Orthorhombic SrInP from first principles

The starting structure is a guess, made by putting other elements into a known structure and scaling its cell.

We optimised the atoms and lattice with plane-wave r2SCAN in VASP, keeping the symmetry. For comparison we relaxed it with PBEsol (VASP) and the machine-learned potential PET-MAD-S 1.6.

Computing times, on virtual CPUs of a shared Intel Xeon server
Method | k-points | One run
r2SCAN (VASP) | 4×6×3 | not given
r2SCAN (GPAW) | 4×6×3 | 5.9 min on 8 CPUs
PBEsol (VASP) | 4×6×3 | not given
SCAN+rVV10 (VASP) | 4×6×3 | not given
PET-MAD-S 1.6 | n/a | under 1 s on 1 CPU
One run is the wall time to compute the 12-atom cell from scratch, at fixed geometry with those k-points, plus any analysis of its bands, orbitals and charges, which differs between methods.

The formation energy's elemental references include orthorhombic P. The density of states is a broadened average over interpolated bands, and can be 20% or more from the value at the Fermi level itself.

The crystal is orthorhombic, Pnma (No. 62), with a = 7.487 Å, b = 4.800 Å, c = 9.271 Å. Its sites are P 4c (0.150, 1/4, 0.174); Sr 4c (0.130, 1/4, 0.839); In 4c (0.488, 1/4, 0.080).

Property | Method and value
Formation energy (eV/atom) | r2SCAN gives −0.899, PBEsol gives −0.741, PET-MAD-S 1.6 gives −0.931
Volume per atom (Å³) | r2SCAN gives 27.77, PBEsol gives 26.89, PET-MAD-S 1.6 gives 27.54
Bulk modulus (GPa) | PET-MAD-S 1.6 gives 49
Density of states within 0.4 eV of E_F (states/eV per atom) | r2SCAN gives 0.17, PBEsol gives 0.22

It has no band gap in r2SCAN.

At 0 K, PET-MAD-S 1.6 finds no imaginary vibration in a supercell of 48 atoms.